Relaxed structures from a DFT study of the aqueous equilibrium [La(H2O)9]³⁺ + C2H4NO2⁻ ⇌ [La(C2H4NO2)(H2O)8]²⁺ + H2O; ligand, in any protonation state: glycinate

They can include metastable forms and fragments. Learned potentials proposed many of the starting structures.

A dissolved species (2 C, 20 H, 1 La, 1 N and 10 O atoms, charge +2, singlet), relaxed in B3LYP-D4 in a continuum of water:
34
pbc="F F F"
La -0.13 -0.244 0.808
N 0.172 1.726 -3.044
C 0.692 0.452 -3.547
C 1.112 -0.488 -2.42
O 1.286 0.013 -1.265
O 1.259 -1.708 -2.685
H 0.926 2.284 -2.638
H -0.206 2.273 -3.82
H -0.091 -0.053 -4.132
H 1.565 0.567 -4.217
O -2.438 -1.475 0.368
O 0.754 2.285 0.772
O 0.556 0.534 3.28
O -0.488 -2.167 2.617
O -1.499 1.022 -1.04
O -2.106 1.057 2.08
O 2.431 -0.769 1.416
O 0.373 -2.639 -0.268
H -3.106 -0.917 -0.06
H -2.879 -1.856 1.144
H 1.044 2.552 -0.114
H 1.518 2.447 1.348
H 1.483 0.801 3.381
H 0.04 1.274 3.636
H -0.124 -3.034 2.38
H -0.051 -1.924 3.449
H -2.072 1.752 -0.763
H -0.924 1.375 -1.803
H -1.944 1.993 2.276
H -2.956 1.041 1.613
H 2.581 -1.366 2.166
H 2.899 -1.176 0.67
H -0.424 -3.171 -0.417
H 0.747 -2.46 -1.169

A dissolved species (2 C, 18 H, 1 La, 1 N and 9 O atoms, charge +2, singlet), relaxed in B3LYP-D4 in a continuum of water:
31
pbc="F F F"
La 0.283 -0.103 -0.687
N -1.335 0.85 3.386
C -2.443 1.105 2.442
C -1.976 0.622 1.074
O -1.775 -0.618 0.908
O -1.646 1.463 0.186
H -1.415 -0.086 3.787
H -1.38 1.506 4.167
H -2.64 2.183 2.399
H -3.373 0.584 2.725
O 0.909 0.651 1.789
O 1.462 -1.395 -2.687
O 1.494 2.242 -0.873
O -0.427 1.217 -2.885
O 2.9 -0.5 -0.242
O 0.587 -2.521 0.341
O -1.559 -1.443 -2.039
H 0.168 0.767 2.464
H 1.538 0.036 2.195
H 2.414 -1.217 -2.747
H 1.114 -1.234 -3.578
H 1.808 2.518 -1.748
H 2.246 2.382 -0.275
H 0.289 1.586 -3.426
H -0.945 0.664 -3.492
H 3.313 0.193 0.297
H 3.099 -1.329 0.222
H -0.234 -2.908 0.683
H 0.963 -3.197 -0.244
H -2.191 -1.91 -1.469
H -1.249 -2.109 -2.673

A dissolved species (2 C, 16 H, 1 La, 1 N and 8 O atoms, charge +2, singlet), relaxed in B3LYP-D4 in a continuum of water:
28
pbc="F F F"
La 0.245 -0.216 -0.931
N -1.171 0.983 3.062
C -1.55 2.118 2.192
C -1.193 1.708 0.769
O -0.135 2.146 0.232
O -1.877 0.791 0.214
H -1.946 0.324 3.145
H -0.969 1.315 4.006
H -0.963 3 2.474
H -2.623 2.364 2.257
O 0.476 1.546 -2.853
O 1.802 -2.322 -0.954
O -0.8 -1.243 -3.092
O -1.319 -2.236 -0.263
O 0.712 -0.449 1.653
O 2.689 0.725 -0.672
H 0.718 1.251 -3.745
H 1.022 2.33 -2.681
H 2.549 -2.349 -0.335
H 1.398 -3.203 -0.909
H -0.391 -1.095 -3.959
H -1.059 -2.179 -3.08
H -0.864 -2.998 0.131
H -2 -1.989 0.382
H 0.078 0.039 2.274
H 0.703 -1.373 1.945
H 3.159 0.464 0.136
H 3.31 0.548 -1.396

A dissolved species (2 C, 20 H, 1 La, 1 N and 10 O atoms, charge +2, singlet), relaxed in B3LYP-D4 in a continuum of water:
34
pbc="F F F"
La -0.266 -0.242 0.922
N 0.165 1.76 -2.935
C 0.864 0.56 -3.404
C 1.284 -0.353 -2.256
O 1.392 0.16 -1.096
O 1.495 -1.566 -2.505
H 0.816 2.4 -2.476
H -0.224 2.266 -3.732
H 0.195 -0.011 -4.064
H 1.776 0.786 -3.99
O -2.63 -1.421 0.673
O 0.742 2.222 0.651
O 0.503 0.594 3.332
O -0.511 -2.15 2.745
O -1.538 0.784 -1.099
O -2.123 1.302 2.025
O 2.363 -0.766 1.315
O 0.226 -2.543 -0.278
H -2.697 -2.33 1.005
H -2.979 -1.452 -0.232
H 1.259 2.019 -0.151
H 1.395 2.477 1.321
H 1.467 0.658 3.422
H 0.163 1.459 3.612
H -0.143 -3.015 2.503
H -0.061 -1.903 3.569
H -2.281 1.377 -0.918
H -0.958 1.242 -1.804
H -1.991 2.26 1.944
H -3.024 1.142 1.701
H 2.588 -1.689 1.506
H 2.546 -0.645 0.363
H -0.558 -3.032 -0.569
H 0.743 -2.35 -1.101

A dissolved species (2 C, 18 H, 1 La, 1 N and 9 O atoms, charge +2, singlet), relaxed in B3LYP-D4 in a continuum of water:
31
pbc="F F F"
La -0.451 -0.12 -0.79
N 0.955 0.758 3.12
C 2.3 0.458 2.619
C 2.35 0.413 1.095
O 1.408 0.986 0.458
O 3.303 -0.187 0.54
H 0.941 0.67 4.138
H 0.706 1.727 2.911
H 3.063 1.189 2.947
H 2.617 -0.525 2.998
O -1.54 2.015 0.33
O -0.796 -0.97 -3.281
O -3.071 -0.129 -1.233
O -0.692 -0.828 1.689
O 1.85 -1.139 -1.608
O -0.934 -2.728 -0.746
O 0.219 1.87 -2.382
H -0.02 -0.906 -3.86
H -2.43 1.902 0.699
H 1.902 -2.106 -1.662
H -3.483 -0.986 -1.43
H -1.571 -0.904 2.089
H -0.29 1.973 -3.202
H -1.367 -3.098 -1.531
H 0.268 2.76 -1.998
H -1.522 -0.568 -3.785
H -1.002 2.344 1.069
H -3.648 0.288 -0.574
H -1.442 -3.062 0.01
H 2.52 -0.867 -0.932
H -0.139 -0.23 2.306

A dissolved species (2 C, 18 H, 1 La, 1 N and 9 O atoms, charge +2, singlet), relaxed in B3LYP-D4 in a continuum of water:
31
pbc="F F F"
La -0.795 0.47 -0.145
N 2.26 -1.932 0.961
C 3.218 -0.815 0.804
C 2.62 0.303 -0.05
O 1.619 0.006 -0.774
O 3.132 1.441 0.031
H 2.068 -2.387 0.062
H 2.633 -2.646 1.596
H 3.464 -0.423 1.799
H 4.145 -1.177 0.335
O -0.502 1.431 -2.625
O -3.169 0.709 -1.289
O -2.123 1.887 1.627
O 0.014 -0.875 1.773
O -0.821 -1.78 -1.522
O -2.541 -1.23 1.163
O 0.588 2.683 0.327
H -0.175 -1.862 -2.242
H 0.164 -0.395 2.602
H -3.226 0.564 -2.247
H -2.751 -2.055 0.7
H -1.993 2.849 1.604
H 0.371 3.447 -0.23
H 0.389 1.303 -2.988
H -1.693 -1.402 1.648
H -1.103 1.085 -3.303
H 1.534 2.483 0.145
H 1.3 -1.547 1.357
H -3.083 1.759 1.692
H -3.876 0.166 -0.906
H -1.668 -2.059 -1.905

A dissolved species (2 C, 18 H, 1 La, 1 N and 9 O atoms, charge +2, singlet), relaxed in B3LYP-D4 in a continuum of water:
31
pbc="F F F"
La -0.365 -0.28 -0.77
N 1.048 1.522 2.788
C 2.403 1.328 2.263
C 2.409 1.017 0.77
O 1.369 1.313 0.097
O 3.429 0.477 0.275
H 1.085 1.623 3.804
H 0.647 2.39 2.426
H 3.061 2.205 2.415
H 2.875 0.483 2.786
O -1.726 1.864 0.098
O -0.551 -1.657 -3.056
O -2.961 -0.788 -0.884
O -0.385 -0.533 1.809
O 2.033 -1.082 -1.513
O -0.582 -2.833 -0.209
O -0.969 1.327 -2.762
H 0.013 -2.443 -3.124
H -2.368 1.638 0.79
H 2.257 -2.022 -1.434
H -3.297 -1.532 -0.36
H -1.232 -0.639 2.266
H -1.619 2.021 -2.572
H -1.113 -3.387 -0.803
H -1.244 0.933 -3.605
H -1.443 -1.967 -3.276
H -1.121 2.496 0.52
H -3.584 -0.062 -0.727
H -0.86 -3.073 0.689
H 2.694 -0.592 -0.961
H 0.094 0.253 2.257

A dissolved species (2 C, 20 H, 1 La, 1 N and 10 O atoms, charge +2, singlet), relaxed in B3LYP-D4 in a continuum of water:
34
pbc="F F F"
La -0.633 0.473 0.434
N 1.909 -2.555 -1.381
C 2.816 -1.462 -1.74
C 2.475 -0.163 -1.013
O 1.784 -0.24 0.05
O 2.887 0.919 -1.506
H 2.072 -3.354 -1.996
H 2.097 -2.881 -0.43
H 3.879 -1.686 -1.527
H 2.741 -1.273 -2.821
O -2.914 -0.89 0.669
O 0.084 -1.677 1.846
O -1.663 0.694 2.891
O 0.584 2.326 -1.051
O -2.223 1.106 -1.603
O -1.868 2.815 0.812
O -0.51 -1.362 -1.425
O 0.954 1.89 2.059
H -3.153 -1.431 -0.1
H -2.992 -1.486 1.431
H 0.91 -1.941 1.408
H -0.498 -2.451 1.787
H -0.971 0.9 3.54
H -2.093 -0.106 3.232
H 1.484 1.969 -1.259
H 0.158 2.474 -1.909
H -2.463 0.363 -2.179
H -3.065 1.522 -1.361
H -1.96 3.04 1.752
H -1.426 3.579 0.409
H -1.241 -1.989 -1.522
H 0.349 -1.911 -1.424
H 0.65 2.791 2.248
H 1.84 1.997 1.679

A dissolved species (2 C, 18 H, 1 La, 1 N and 9 O atoms, charge +2, singlet), relaxed in B3LYP-D4 in a continuum of water:
31
pbc="F F F"
La -0.561 0.245 0.731
N 2.599 -1.04 -1.892
C 1.685 -0.726 -2.994
C 0.502 0.124 -2.538
O 0.617 0.759 -1.441
O -0.529 0.148 -3.256
H 3.107 -0.203 -1.6
H 3.303 -1.709 -2.21
H 2.173 -0.184 -3.827
H 1.288 -1.662 -3.413
O -2.425 1.158 2.363
O 1.791 1.185 1.512
O -0.873 2.842 0.421
O -2.36 0.124 -1.213
O 0.966 -1.76 0.127
O -2.224 -1.768 1.184
O 0.046 -0.931 3.023
H 2.285 1.638 0.81
H -2.23 1.958 2.877
H 1.662 -1.55 -0.591
H -2.7 -2.08 0.397
H -0.508 -0.693 3.783
H -1.79 3.159 0.443
H -1.844 0.233 -2.052
H 1.423 -2.245 0.83
H 1.786 1.805 2.259
H -2.791 0.526 3.002
H 0.96 -0.8 3.323
H -1.824 -2.562 1.573
H -0.507 3.183 -0.411
H -3.028 0.827 -1.219

A dissolved species (2 C, 20 H, 1 La, 1 N and 10 O atoms, charge +2, singlet), relaxed in B3LYP-D4 in a continuum of water:
34
pbc="F F F"
La -0.573 0.153 0.746
N 2.557 -1.151 -1.983
C 1.705 -0.702 -3.087
C 0.545 0.163 -2.602
O 0.669 0.741 -1.476
O -0.477 0.256 -3.328
H 3.101 -0.371 -1.61
H 3.232 -1.837 -2.325
H 2.25 -0.116 -3.851
H 1.284 -1.58 -3.599
O -2.997 0.852 1.597
O 1.949 1.016 0.956
O -0.816 2.681 -0.083
O -2.282 0.073 -1.28
O -0.471 1.78 2.851
O 0.791 -1.909 -0.087
O -2.001 -2.014 1.238
O 0.442 -1.048 2.907
H 2.088 1.123 -0.004
H -3.642 1.089 0.912
H 1.525 -1.689 -0.759
H -2.619 -1.968 1.984
H 0.363 -2.015 2.882
H -1.72 2.987 -0.257
H -0.237 2.698 2.644
H -1.76 0.173 -2.116
H 1.194 -2.473 0.588
H 2.056 1.903 1.333
H -2.97 1.613 2.198
H 1.386 -0.877 3.054
H -1.516 -2.846 1.355
H 0.151 1.508 3.544
H -0.419 2.53 -0.961
H -2.788 -0.747 -1.381

A dissolved species (2 C, 20 H, 1 La, 1 N and 10 O atoms, charge +2, singlet), relaxed in B3LYP-D4 in a continuum of water:
34
pbc="F F F"
La -0.468 0.194 0.647
N 2.577 -1.217 -2.083
C 1.618 -0.949 -3.159
C 0.439 -0.106 -2.68
O 0.593 0.575 -1.618
O -0.624 -0.129 -3.352
H 3.082 -0.364 -1.833
H 3.28 -1.885 -2.406
H 2.065 -0.423 -4.024
H 1.223 -1.904 -3.536
O -2.846 1.005 1.611
O 2.063 0.897 1.098
O -0.807 2.724 -0.102
O -2.349 -0.066 -1.227
O -0.304 1.902 2.728
O 0.988 -1.877 -0.001
O -2.051 -1.916 1.112
O 0.221 -1.115 2.886
H 2.626 0.761 0.319
H -2.657 1.437 2.46
H 1.669 -1.691 -0.735
H -1.581 -2.759 1.21
H -0.41 -1.036 3.619
H -0.735 2.793 -1.067
H -0.092 2.814 2.475
H -2.996 0.656 -1.229
H 1.46 -2.337 0.709
H 2.198 1.825 1.348
H -3.459 0.283 1.823
H 1.071 -0.831 3.256
H -2.614 -2.03 0.329
H 0.357 1.664 3.397
H -1.67 3.108 0.118
H -1.87 -0.003 -2.093

A dissolved species (2 C, 18 H, 1 La, 1 N and 9 O atoms, charge +2, singlet), relaxed in B3LYP-D4 in a continuum of water:
31
pbc="F F F"
La -0.84 0.248 -0.192
N 2.659 -1.367 1.295
C 3.376 -0.145 0.868
C 2.587 0.607 -0.203
O 1.643 -0.019 -0.774
O 2.901 1.798 -0.43
H 1.621 -1.106 1.594
H 2.603 -2.05 0.532
H 3.511 0.503 1.743
H 4.371 -0.407 0.476
O -0.44 0.526 -2.833
O -3.142 0.708 -1.438
O -2.17 1.956 1.327
O 0.239 -0.575 1.798
O -1.006 -2.177 -1.228
O -2.784 -1.075 1.104
O 0.23 2.69 -0.429
H -1.052 -2.92 -0.605
H -0.2 -0.849 2.615
H -3.328 0.205 -2.247
H -3.477 -1.458 0.544
H -1.645 2.673 1.717
H 1.197 2.558 -0.566
H 0.478 0.291 -3.043
H -2.477 -1.807 1.661
H -0.984 0.014 -3.451
H -0.075 3.201 -1.195
H 3.142 -1.82 2.078
H -2.654 1.561 2.07
H -3.959 0.662 -0.917
H -0.323 -2.426 -1.87

A dissolved species (2 C, 16 H, 1 La, 1 N and 8 O atoms, charge +2, singlet), relaxed in B3LYP-D4 in a continuum of water:
28
pbc="F F F"
La 0.013 0.517 0.001
N -0.789 -2.025 -0.545
C 0.348 -2.945 -0.651
C 1.607 -2.256 -1.19
O 1.636 -0.978 -1.139
O 2.539 -2.967 -1.614
H -1.275 -1.962 -1.443
H -1.475 -2.384 0.122
H 0.134 -3.83 -1.271
H 0.605 -3.311 0.356
O 0.129 -0.866 2.238
O -2.452 0.341 0.961
O -0.44 2.818 1.246
O -1.64 0.83 -2.029
O 0.992 2.336 -1.641
O 2.285 1.112 1.184
H -2.521 0.275 1.927
H 3.092 0.829 0.725
H -2.495 0.372 -2.001
H 1.92 2.57 -1.48
H -0.69 -1.253 2.587
H -0.838 2.81 2.131
H 0.945 2.12 -2.586
H -1.84 1.731 -2.327
H -3.066 1.05 0.71
H 0.561 -0.447 2.999
H 0.27 3.478 1.29
H 2.445 2.033 1.441

A dissolved species (2 C, 14 H, 1 La, 1 N and 7 O atoms, charge +2, singlet), relaxed in B3LYP-D4 in a continuum of water:
25
pbc="F F F"
La -0.262 0.218 -0.305
N 1.35 -0.561 1.712
C 0.645 -1.436 2.657
C -0.842 -1.087 2.777
O -1.48 -1.521 3.753
O -1.351 -0.387 1.831
H 2.221 -1.001 1.405
H 1.625 0.309 2.177
H 1.094 -1.437 3.663
H 0.69 -2.472 2.282
O -1.867 -1.612 -1.24
O 1.537 -1.211 -1.545
O -0.528 0.842 -2.869
O -1.644 2.433 -0.183
O 1.61 2.027 -0.577
H -1.424 0.899 -3.239
H 2.359 1.829 -1.162
H 1.727 -0.99 -2.471
H -2.018 -1.666 -2.197
H -2 2.805 -1.005
H -2.361 2.503 0.467
H -0.078 1.648 -3.168
H -2.744 -1.693 -0.833
H 2.401 -1.375 -1.134
H 1.342 2.933 -0.796

A dissolved species with 12 outer waters (2 C, 44 H, 1 La, 1 N and 22 O atoms, charge +2, singlet), relaxed in B3LYP-D4 in a continuum of water:
70
pbc="F F F"
La -0.195 -0.312 0.414
N 1.02 1.904 -3.123
C 1.558 0.662 -3.674
C 1.687 -0.419 -2.61
O 1.549 -0.095 -1.4
O 1.933 -1.601 -2.994
H 1.698 2.333 -2.488
H 0.843 2.573 -3.874
H 0.885 0.284 -4.458
H 2.555 0.777 -4.14
O -2.571 -1.582 0.477
O 0.953 2.096 0.828
O -0.24 -0.158 3.105
O -0.051 -2.637 1.821
O -1.079 1.095 -1.632
O -2.236 1.314 1.189
O 2.296 -0.598 1.473
O -0.039 -2.469 -1.14
H -2.791 -1.896 1.392
H -3.277 -0.936 0.243
H 1.725 2.25 0.224
H 1.348 2.049 1.727
H 0.437 0.467 3.435
H -1.098 0.106 3.501
H 0.832 -3.021 1.63
H 0.028 -2.22 2.696
H -1.659 1.882 -1.507
H -0.313 1.44 -2.207
H -1.977 2.263 1.146
H -2.986 1.192 0.564
H 2.45 -1.564 1.572
H 3.022 -0.305 0.874
H -0.879 -2.767 -1.552
H 0.616 -2.373 -1.861
O 2.038 1.385 3.288
H 2.744 1.674 3.884
H 2.379 0.604 2.791
O 2.562 -3.342 1.179
H 3.165 -3.916 1.673
H 2.987 -3.183 0.299
O -4.223 0.411 -0.488
H -3.976 0.186 -1.423
H -5.19 0.436 -0.449
O -2.646 -2.944 -1.86
H -2.771 -2.636 -0.929
H -3.124 -3.783 -1.943
O -1.122 3.816 0.89
H -1.041 4.5 1.57
H -0.26 3.326 0.87
O -3.205 -2.249 3.043
H -2.466 -2.725 3.452
H -3.138 -1.328 3.39
O 3.151 2.425 -0.764
H 3.627 1.571 -0.657
H 3.763 3.099 -0.434
O 3.698 -2.567 -1.193
H 4.331 -3.144 -1.646
H 3.021 -2.315 -1.877
O 4.391 -0.049 -0.264
H 5.268 -0.057 0.148
H 4.276 -0.943 -0.671
O -2.875 0.415 3.65
H -2.794 0.868 2.772
H -3.315 1.034 4.251
O -2.569 3.436 -1.405
H -2.311 4.021 -2.133
H -2.072 3.765 -0.622
O -3.096 -0.338 -2.859
H -2.97 -1.289 -2.652
H -2.277 0.103 -2.528

A dissolved species with 12 outer waters (2 C, 44 H, 1 La, 1 N and 22 O atoms, charge +2, singlet), relaxed in B3LYP-D4 in a continuum of water:
70
pbc="F F F"
La 0.098 0.135 0.416
N 1.693 2.359 -3.057
C 2.226 1.081 -3.534
C 2.237 0.015 -2.442
O 2.158 0.398 -1.234
O 2.315 -1.191 -2.791
H 2.369 2.831 -2.454
H 1.529 2.983 -3.849
H 1.595 0.713 -4.356
H 3.257 1.154 -3.93
O -2.346 -0.575 -0.36
O 1.496 2.434 0.517
O 0.606 0.76 3.024
O -0.685 -1.877 1.998
O -0.522 1.536 -1.723
O -1.671 1.782 1.496
O 2.464 -0.888 1.194
O 0.349 -2.069 -1.107
H -2.81 -1.082 0.35
H -2.316 -1.165 -1.155
H 2.082 2.198 -0.224
H 2.063 2.499 1.324
H 1.349 1.408 3.104
H -0.189 1.238 3.309
H -0.43 -2.739 1.589
H -0.228 -1.873 2.871
H -1.155 2.288 -1.612
H 0.291 1.936 -2.183
H -1.336 2.702 1.406
H -2.531 1.788 1.023
H 2.467 -1.806 1.579
H 2.839 -0.944 0.297
H -0.439 -2.158 -1.702
H 1.121 -1.914 -1.705
O -1.412 0.227 -3.979
H -2.191 0.704 -4.302
H -1.128 0.72 -3.168
O -3.856 1.668 -0.243
H -3.441 0.792 -0.443
H -4.782 1.492 -0.021
O -0.55 4.213 0.788
H -0.322 4.993 1.315
H 0.295 3.732 0.618
O -3.395 -1.904 1.798
H -2.447 -1.926 2.074
H -3.826 -1.284 2.406
O 2.36 -3.265 2.465
H 1.865 -2.858 3.206
H 1.675 -3.708 1.917
O -3.424 -4.03 -3.743
H -3.034 -4.914 -3.652
H -4.307 -4.113 -3.349
O 0.888 -1.651 4.257
H 0.525 -1.697 5.154
H 0.873 -0.698 3.997
O -2.256 3.648 -1.356
H -1.746 3.997 -0.594
H -2.951 3.079 -0.959
O 0.351 -4.057 0.703
H 0.398 -3.462 -0.089
H -0.123 -4.856 0.428
O 4.472 0.347 2.636
H 4.627 -0.175 3.438
H 3.78 -0.149 2.134
O 2.769 2.398 2.908
H 3.034 3.139 3.472
H 3.51 1.735 2.916
O -1.911 -2.04 -2.58
H -1.812 -1.303 -3.232
H -2.452 -2.751 -2.998

A dissolved species with 12 outer waters (2 C, 42 H, 1 La, 1 N and 21 O atoms, charge +2, singlet), relaxed in B3LYP-D4 in a continuum of water:
67
pbc="F F F"
La 0.052 0.15 0.265
N 0.57 1.996 3.96
C 1.992 2.223 3.707
C 2.364 2.169 2.229
O 1.446 1.972 1.368
O 3.571 2.349 1.941
H 0.395 2.004 4.966
H 0.01 2.754 3.563
H 2.355 3.192 4.094
H 2.578 1.441 4.217
O -1.948 1.809 1.007
O -0.353 -0.795 -2.18
O -2.384 -1.07 0.38
O -0.158 -0.289 2.829
O 2.486 -0.318 -0.56
O 0.579 -2.416 0.462
O 0.044 2.203 -1.442
H 0.501 -0.704 -2.679
H -2.627 1.71 0.3
H 2.433 -0.566 -1.509
H -2.695 -0.869 1.291
H -1.106 -0.404 3.041
H -0.152 3.011 -0.921
H -0.213 -2.996 0.377
H -0.693 2.081 -2.083
H -0.666 -1.723 -2.341
H -1.6 2.723 0.944
H -2.947 -0.498 -0.193
H 0.947 -2.586 1.361
H 3.116 0.442 -0.551
H 0.108 0.591 3.3
O -1.179 -3.342 -2.624
H -1.967 -3.382 -3.186
H -1.489 -3.6 -1.72
O 1.515 -2.413 3.059
H 1.181 -3.085 3.671
H 0.891 -1.649 3.14
O -0.302 3.986 0.642
H -0.129 4.911 0.872
H 0.422 3.454 1.043
O 4.152 1.87 -0.607
H 5.101 1.689 -0.667
H 3.973 2.121 0.345
O -1.816 -3.685 -0.022
H -2.331 -4.356 0.483
H -2.222 -2.803 0.155
O -1.93 1.201 -3.064
H -1.405 0.374 -2.898
H -2.056 1.268 -4.022
O -2.933 0.013 2.863
H -3.745 0.127 3.379
H -2.755 0.869 2.415
O 2.461 2.288 -2.819
H 1.595 2.335 -2.354
H 3.112 2.219 -2.087
O -3.647 0.967 -0.991
H -3.181 1.099 -1.853
H -4.589 1.117 -1.155
O 2.066 -0.401 -3.294
H 2.269 0.566 -3.301
H 2.43 -0.794 -4.121
O 3.059 -1.535 -5.614
H 2.351 -1.913 -6.159
H 3.654 -2.282 -5.44
O -3.201 -5.634 1.363
H -3.227 -5.486 2.322
H -4.134 -5.704 1.105

A dissolved species with 12 outer waters (2 C, 42 H, 1 La, 1 N and 21 O atoms, charge +2, singlet), relaxed in B3LYP-D4 in a continuum of water:
67
pbc="F F F"
La 0.675 -0.107 -0.458
N 1.929 1.718 3.174
C 3.324 1.606 2.736
C 3.432 1.188 1.272
O 2.454 1.484 0.504
O 4.456 0.581 0.884
H 1.898 1.872 4.183
H 1.481 2.528 2.742
H 3.894 2.549 2.842
H 3.837 0.851 3.348
O -0.871 1.799 0.546
O 0.668 -1.068 -2.964
O -1.861 -0.906 -0.665
O 0.805 -0.526 2.088
O 3.091 -0.853 -1.093
O 0.677 -2.715 -0.051
O 0.708 2.005 -2.066
H 1.241 -0.462 -3.496
H -1.422 1.63 1.344
H 3.4 -1.777 -1.255
H -1.96 -1.733 -0.135
H -0.019 -0.828 2.536
H 0.77 2.808 -1.511
H 0.784 -3.222 -0.885
H -0.129 2.076 -2.59
H -0.25 -0.976 -3.312
H -0.33 2.603 0.699
H -2.627 -0.34 -0.403
H -0.181 -2.994 0.339
H 3.741 -0.426 -0.49
H 1.13 0.293 2.579
O -2.758 1.034 2.393
H -3.382 0.912 1.636
H -3.194 1.64 3.009
O 1.026 3.721 0.182
H 1.692 3.033 0.434
H 1.362 4.568 0.507
O -1.848 -2.006 5.807
H -2.763 -2.008 6.132
H -1.385 -1.387 6.394
O -1.609 -1.336 3.139
H -1.719 -1.548 4.096
H -2.113 -0.504 2.971
O -4.008 0.676 0.007
H -4.909 0.428 -0.251
H -3.768 1.488 -0.515
O -1.824 -3.016 1.057
H -1.831 -2.5 1.907
H -2.444 -3.752 1.164
O 3.835 -3.427 -1.695
H 3.949 -3.978 -0.905
H 2.948 -3.671 -2.051
O -1.62 1.941 -3.498
H -1.677 2.317 -4.389
H -1.832 0.979 -3.586
O -2.843 2.799 -1.161
H -2.52 2.57 -2.061
H -2.094 2.537 -0.578
O -2.005 -0.753 -3.375
H -2.098 -0.936 -2.407
H -2.64 -1.322 -3.834
O 2.284 0.864 -4.033
H 2.062 1.238 -4.899
H 1.856 1.462 -3.378
O 1.259 -3.673 -2.581
H 1.041 -2.758 -2.893
H 0.821 -4.289 -3.186
